Relaxed structures from a DFT study of atomic S adsorbed on bare C54-TiSi2(001)

They can include metastable forms and reference structures, such as a clean host or a free molecule. Learned potentials proposed many of the starting structures, and made any amorphous part.

A slab (SSi64Ti32), relaxed in r2SCAN+rVV10 with the first 48 atoms held:
97
Lattice="12.5473 0 0 -1.763 12.492 0 0 0 23" pbc="T T F"
Si 4.962 0.254 5
Ti 2.242 0.781 5
Si 12.07 1.307 5
Si 9.447 1.816 5
Ti 6.727 2.342 5
Si 4.008 2.869 5
Si 1.384 3.377 5
Ti 11.212 3.904 5
Si 8.493 4.43 5
Si 5.869 4.939 5
Ti 3.15 5.465 5
Si 0.43 5.992 5
Si 10.354 6.5 5
Ti 7.635 7.027 5
Si 4.915 7.553 5
Si 2.292 8.062 5
Ti -0.428 8.588 5
Si 9.4 9.115 5
Si 6.776 9.623 5
Ti 4.057 10.15 5
Si 1.337 10.676 5
Si -1.286 11.184 5
Ti 8.542 11.711 5
Si 5.822 12.238 5
Ti 0 0 7.127
Si 9.828 0.527 7.127
Si 7.204 1.035 7.127
Ti 4.485 1.562 7.127
Si 1.765 2.088 7.127
Si 11.689 2.596 7.127
Ti 8.97 3.123 7.127
Si 6.25 3.65 7.127
Si 3.627 4.158 7.127
Ti 0.907 4.684 7.127
Si 10.735 5.211 7.127
Si 8.112 5.719 7.127
Ti 5.392 6.246 7.127
Si 2.673 6.773 7.127
Si 0.049 7.281 7.127
Ti 9.877 7.808 7.127
Si 7.157 8.334 7.127
Si 4.534 8.842 7.127
Ti 1.815 9.369 7.127
Si -0.905 9.896 7.127
Si 9.019 10.404 7.127
Ti 6.299 10.931 7.127
Si 3.58 11.457 7.127
Si 0.956 11.965 7.127
Ti 7.177 4.684 9.244
Ti 3.607 7.809 9.244
Ti 6.274 0 9.341
Si 3.569 0.527 9.281
Si 0.932 0.998 9.306
Ti 10.773 1.566 9.265
Si 8.017 2.143 9.284
Si 5.391 2.65 9.257
Ti 2.694 3.136 9.319
Si -0.003 3.63 9.271
Si 9.917 4.111 9.289
Si 4.445 5.263 9.287
Si 1.822 5.754 9.258
Ti -0.882 6.246 9.34
Si 8.962 6.738 9.258
Si 6.339 7.23 9.287
Si 0.869 8.381 9.289
Si 10.788 8.862 9.271
Ti 8.09 9.357 9.319
Si 5.393 9.842 9.256
Si 2.767 10.349 9.284
Ti 0.011 10.926 9.265
Si 9.852 11.493 9.305
Si 7.215 11.964 9.281
Si 10.869 0.267 11.395
Ti 8.343 0.79 11.386
Si 5.71 1.54 11.389
Si 3.223 1.701 11.441
Ti 0.496 2.309 11.404
Si 10.198 2.796 11.43
Ti 4.85 3.969 11.401
Si 2.174 4.616 11.374
Si -0.331 4.757 11.397
Ti 9.495 5.43 11.396
Ti 1.288 7.062 11.396
Si 11.115 7.735 11.398
Si 8.61 7.877 11.375
Ti 5.934 8.523 11.401
Si 0.586 9.695 11.43
Ti 10.289 10.183 11.404
Si 7.562 10.791 11.439
Si 5.074 10.952 11.388
Ti 2.441 11.703 11.386
Si -0.083 12.224 11.396
Si 7.594 3.487 11.454
Si 6.764 5.86 11.463
Si 4.019 6.632 11.463
Si 3.19 9.004 11.454
S 0 0 12.844

A slab (SSi64Ti32), relaxed in rev-vdW-DF2 with the first 48 atoms held:
97
Lattice="12.6175 0 0 -1.7729 12.5619 0 0 0 23.1288" pbc="T T F"
Si 4.99 0.255 5.028
Ti 2.255 0.785 5.028
Si 12.138 1.314 5.028
Si 9.5 1.826 5.028
Ti 6.765 2.355 5.028
Si 4.03 2.885 5.028
Si 1.392 3.396 5.028
Ti 11.275 3.926 5.028
Si 8.541 4.455 5.028
Si 5.902 4.967 5.028
Ti 3.168 5.496 5.028
Si 0.432 6.026 5.028
Si 10.412 6.536 5.028
Ti 7.678 7.066 5.028
Si 4.942 7.595 5.028
Si 2.305 8.107 5.028
Ti -0.43 8.636 5.028
Si 9.453 9.166 5.028
Si 6.814 9.677 5.028
Ti 4.08 10.207 5.028
Si 1.344 10.736 5.028
Si -1.293 11.247 5.028
Ti 8.59 11.777 5.028
Si 5.855 12.306 5.028
Ti 0 0 7.167
Si 9.883 0.53 7.167
Si 7.244 1.041 7.167
Ti 4.51 1.571 7.167
Si 1.775 2.1 7.167
Si 11.755 2.611 7.167
Ti 9.02 3.141 7.167
Si 6.285 3.67 7.167
Si 3.647 4.181 7.167
Ti 0.912 4.71 7.167
Si 10.795 5.24 7.167
Si 8.157 5.751 7.167
Ti 5.422 6.281 7.167
Si 2.688 6.811 7.167
Si 0.049 7.322 7.167
Ti 9.932 7.852 7.167
Si 7.197 8.381 7.167
Si 4.559 8.892 7.167
Ti 1.825 9.421 7.167
Si -0.91 9.951 7.167
Si 9.069 10.462 7.167
Ti 6.334 10.992 7.167
Si 3.6 11.521 7.167
Si 0.961 12.032 7.167
Si 3.555 0.55 9.341
Si 0.935 1.077 9.336
Si 8.131 2.064 9.307
Si 5.49 2.564 9.339
Ti 2.709 3.142 9.334
Si -0.03 3.712 9.349
Si 9.928 4.196 9.316
Si 4.51 5.219 9.306
Si 1.861 5.715 9.332
Ti -0.887 6.282 9.293
Si 8.992 6.858 9.337
Si 6.32 7.358 9.307
Si 0.897 8.374 9.319
Si 10.87 8.846 9.33
Ti 8.131 9.419 9.294
Si 5.391 9.998 9.328
Si 2.747 10.489 9.309
Si 9.904 11.493 9.324
Si 7.273 11.984 9.343
Ti 4.551 12.559 9.303
Ti 10.829 1.568 9.376
Ti 7.218 4.718 9.386
Ti 3.611 7.857 9.392
Ti 0.028 10.982 9.368
Si 3.597 1.969 11.432
Si 7.788 3.207 11.439
Ti 5.162 3.959 11.431
Ti 9.406 5.532 11.441
Si 4.159 6.351 11.446
Ti 1.423 7.051 11.436
Ti 5.786 8.687 11.439
Ti 10.374 10.104 11.449
Si -0.807 12.278 11.388
Si 11.17 0.036 11.518
Ti 8.602 0.747 11.453
Ti 0.4 2.373 11.465
Si 10.335 3.058 11.454
Si 2.158 4.471 11.479
Si -0.48 5.077 11.526
Si 6.725 6.266 11.46
Si 11.281 7.501 11.499
Si 8.509 8.179 11.517
Si 3.079 9.362 11.454
Si 0.508 9.517 11.464
Si 7.686 10.586 11.538
Si 4.948 11.307 11.508
Ti 2.204 11.803 11.452
Si 5.933 1.115 11.613
S 2.24 0.859 12.841

A slab (SSi64Ti32), relaxed in vdW-DF2 with the first 48 atoms held:
97
Lattice="12.8861 0 0 -1.8106 12.8293 0 0 0 23.621" pbc="T T F"
Si 5.096 0.261 5.135
Ti 2.303 0.802 5.135
Si 12.396 1.342 5.135
Si 9.702 1.865 5.135
Ti 6.909 2.405 5.135
Si 4.116 2.946 5.135
Si 1.421 3.468 5.135
Ti 11.515 4.009 5.135
Si 8.722 4.55 5.135
Si 6.028 5.072 5.135
Ti 3.235 5.613 5.135
Si 0.442 6.154 5.135
Si 10.634 6.676 5.135
Ti 7.841 7.217 5.135
Si 5.048 7.757 5.135
Si 2.354 8.28 5.135
Ti -0.44 8.82 5.135
Si 9.654 9.361 5.135
Si 6.959 9.883 5.135
Ti 4.166 10.424 5.135
Si 1.373 10.964 5.135
Si -1.321 11.486 5.135
Ti 8.773 12.027 5.135
Si 5.979 12.568 5.135
Ti 0 0 7.319
Si 10.093 0.541 7.319
Si 7.399 1.063 7.319
Ti 4.606 1.604 7.319
Si 1.813 2.144 7.319
Si 12.005 2.666 7.319
Ti 9.212 3.207 7.319
Si 6.419 3.749 7.319
Si 3.725 4.27 7.319
Ti 0.931 4.811 7.319
Si 11.025 5.352 7.319
Si 8.331 5.873 7.319
Ti 5.538 6.415 7.319
Si 2.745 6.956 7.319
Si 0.05 7.478 7.319
Ti 10.144 8.019 7.319
Si 7.35 8.559 7.319
Si 4.656 9.081 7.319
Ti 1.864 9.622 7.319
Si -0.929 10.163 7.319
Si 9.262 10.685 7.319
Ti 6.469 11.226 7.319
Si 3.677 11.766 7.319
Si 0.982 12.288 7.319
Si 5.592 2.641 9.396
Si -0.029 3.717 9.414
Ti 6.421 0.004 9.531
Si 3.555 0.558 9.538
Ti 11.058 1.568 9.5
Si 8.242 2.24 9.502
Si 10.236 4.209 9.531
Ti 7.344 4.881 9.538
Si 4.662 5.249 9.46
Si 1.888 5.884 9.453
Si 6.574 7.504 9.545
Si 0.944 8.623 9.485
Si 11.093 9.013 9.469
Si 5.529 10.241 9.542
Si 2.831 10.653 9.489
Si 10.171 11.721 9.469
Si 7.287 12.325 9.476
Si 0.967 1.075 9.624
Ti 2.781 3.223 9.574
Ti -0.842 6.368 9.559
Si 9.174 6.976 9.588
Ti 3.743 7.934 9.634
Ti 8.32 9.617 9.627
Ti -0.015 11.25 9.554
Si 8.74 12.142 11.415
Ti 8.506 0.905 11.583
Ti 0.029 2.484 11.598
Ti 5.481 3.828 11.58
Si 1.284 4.664 11.565
Si 3.631 5.762 11.634
Ti 1.45 7.28 11.583
Ti 10.666 10.355 11.605
Ti 2.193 11.97 11.627
Si 3.788 1.823 11.685
Si 10.354 2.847 11.747
Si 8.11 3.597 11.741
Ti 9.954 5.537 11.654
Si 6.089 6.378 11.708
Si 11.65 7.922 11.658
Ti 6.008 8.946 11.667
Si 3.167 9.531 11.668
Si 0.582 9.75 11.651
Si 4.929 11.389 11.849
Si -1.142 12.747 11.823
Si 9.076 7.978 11.89
Si 5.986 0.779 12.21
Si 8.192 10.02 12.552
Si -0.522 5.854 12.653
S 2.522 0.592 13.112

A slab (SSi64Ti32), relaxed in optB88-vdW with the first 48 atoms held:
97
Lattice="12.6778 0 0 -1.7814 12.6219 0 0 0 23.2392" pbc="T T F"
Si 5.014 0.257 5.052
Ti 2.265 0.789 5.052
Si 12.195 1.321 5.052
Si 9.545 1.835 5.052
Ti 6.797 2.366 5.052
Si 4.05 2.899 5.052
Si 1.398 3.412 5.052
Ti 11.329 3.945 5.052
Si 8.581 4.476 5.052
Si 5.93 4.99 5.052
Ti 3.183 5.522 5.052
Si 0.434 6.054 5.052
Si 10.462 6.568 5.052
Ti 7.714 7.1 5.052
Si 4.966 7.632 5.052
Si 2.316 8.146 5.052
Ti -0.433 8.677 5.052
Si 9.498 9.21 5.052
Si 6.847 9.723 5.052
Ti 4.099 10.256 5.052
Si 1.351 10.787 5.052
Si -1.299 11.3 5.052
Ti 8.631 11.833 5.052
Si 5.883 12.365 5.052
Ti 0 0 7.201
Si 9.93 0.532 7.201
Si 7.279 1.046 7.201
Ti 4.532 1.578 7.201
Si 1.783 2.11 7.201
Si 11.811 2.623 7.201
Ti 9.063 3.156 7.201
Si 6.315 3.688 7.201
Si 3.665 4.201 7.201
Ti 0.916 4.733 7.201
Si 10.847 5.265 7.201
Si 8.196 5.779 7.201
Ti 5.448 6.311 7.201
Si 2.701 6.843 7.201
Si 0.049 7.357 7.201
Ti 9.98 7.889 7.201
Si 7.231 8.421 7.201
Si 4.581 8.934 7.201
Ti 1.834 9.466 7.201
Si -0.914 9.999 7.201
Si 9.113 10.512 7.201
Ti 6.364 11.045 7.201
Si 3.617 11.576 7.201
Si 0.966 12.089 7.201
Ti -0.892 6.317 9.323
Si 6.349 7.391 9.349
Ti 8.168 9.464 9.331
Si 2.761 10.534 9.347
Ti 4.576 12.616 9.349
Si 3.561 0.557 9.385
Si 0.945 1.084 9.379
Ti 10.883 1.579 9.418
Si 8.169 2.075 9.353
Si 5.522 2.577 9.365
Ti 2.727 3.155 9.381
Si -0.029 3.74 9.39
Si 9.969 4.218 9.356
Ti 7.254 4.746 9.432
Si 4.533 5.234 9.35
Si 1.876 5.736 9.366
Si 9.035 6.897 9.371
Ti 3.631 7.887 9.445
Si 0.905 8.414 9.357
Si 10.922 8.884 9.363
Si 5.42 10.048 9.362
Ti 0.025 11.031 9.419
Si 9.948 11.546 9.364
Si 7.307 12.038 9.39
Si -0.84 12.364 11.434
Ti 8.63 0.752 11.49
Si 3.694 1.942 11.478
Ti 0.357 2.373 11.499
Si 10.389 3.1 11.502
Si 7.863 3.224 11.495
Ti 5.231 3.965 11.464
Si 2.048 4.485 11.516
Ti 9.458 5.575 11.472
Si 4.179 6.335 11.506
Si 6.744 6.319 11.517
Ti 1.445 7.08 11.462
Ti 5.815 8.734 11.467
Si 3.088 9.416 11.5
Si 0.529 9.534 11.514
Ti 10.441 10.145 11.478
Ti 2.201 11.845 11.485
Si -0.516 5.164 11.603
Si 11.366 7.539 11.554
Si 8.55 8.207 11.566
Si 7.769 10.565 11.635
Si 4.966 11.323 11.56
Si 9.414 12.62 11.569
Si 5.974 1.003 11.751
S 2.259 0.868 12.873

A slab (SSi64Ti32), relaxed in RPBE with the first 48 atoms held:
97
Lattice="12.7079 0 0 -1.7856 12.6519 0 0 0 23.2944" pbc="T T F"
Si 5.026 0.257 5.064
Ti 2.271 0.791 5.064
Si 12.225 1.324 5.064
Si 9.568 1.839 5.064
Ti 6.813 2.372 5.064
Si 4.059 2.906 5.064
Si 1.402 3.42 5.064
Ti 11.355 3.954 5.064
Si 8.602 4.487 5.064
Si 5.944 5.002 5.064
Ti 3.19 5.535 5.064
Si 0.435 6.069 5.064
Si 10.486 6.583 5.064
Ti 7.733 7.117 5.064
Si 4.978 7.65 5.064
Si 2.321 8.165 5.064
Ti -0.433 8.698 5.064
Si 9.52 9.232 5.064
Si 6.863 9.746 5.064
Ti 4.109 10.28 5.064
Si 1.354 10.813 5.064
Si -1.302 11.327 5.064
Ti 8.651 11.861 5.064
Si 5.896 12.395 5.064
Ti 0 0 7.218
Si 9.954 0.534 7.218
Si 7.296 1.048 7.218
Ti 4.542 1.582 7.218
Si 1.788 2.115 7.218
Si 11.839 2.629 7.218
Ti 9.085 3.163 7.218
Si 6.33 3.697 7.218
Si 3.673 4.211 7.218
Ti 0.919 4.744 7.218
Si 10.872 5.278 7.218
Si 8.216 5.792 7.218
Ti 5.461 6.326 7.218
Si 2.707 6.86 7.218
Si 0.05 7.374 7.218
Ti 10.003 7.908 7.218
Si 7.249 8.441 7.218
Si 4.592 8.955 7.218
Ti 1.838 9.489 7.218
Si -0.917 10.023 7.218
Si 9.134 10.537 7.218
Ti 6.38 11.071 7.218
Si 3.626 11.604 7.218
Si 0.968 12.118 7.218
Si 3.574 0.552 9.41
Si 0.947 1.084 9.403
Ti 10.906 1.581 9.441
Si 8.185 2.077 9.373
Si 5.531 2.58 9.413
Ti 2.73 3.164 9.405
Si -0.035 3.742 9.417
Si 10 4.228 9.383
Si 4.539 5.254 9.374
Si 1.878 5.759 9.398
Ti 11.813 6.329 9.356
Si 9.049 6.907 9.407
Si 6.369 7.412 9.374
Si 0.899 8.433 9.384
Si 10.952 8.911 9.4
Ti 8.189 9.486 9.358
Si 5.426 10.068 9.398
Si 2.771 10.566 9.374
Ti 0.027 11.061 9.438
Si 9.974 11.574 9.393
Si 7.332 12.07 9.414
Ti 4.585 12.647 9.365
Ti 7.269 4.753 9.45
Ti 3.638 7.912 9.456
Ti 8.661 0.752 11.541
Si 3.632 1.96 11.516
Ti 0.392 2.391 11.547
Si 10.4 3.084 11.527
Si 7.836 3.224 11.511
Ti 5.187 3.981 11.52
Ti 9.477 5.572 11.528
Si 6.766 6.315 11.534
Si 4.182 6.389 11.521
Ti 1.422 7.101 11.52
Ti 5.834 8.75 11.527
Si 3.101 9.43 11.523
Si 0.514 9.576 11.536
Ti 10.445 10.18 11.537
Ti 2.23 11.883 11.537
Si -0.82 12.376 11.471
Si 11.244 0.031 11.591
Si 2.147 4.516 11.55
Si -0.489 5.108 11.597
Si 11.351 7.559 11.57
Si 8.577 8.234 11.591
Si 7.737 10.663 11.612
Si 4.99 11.386 11.581
Si 5.982 1.123 11.687
S 2.255 0.86 12.942
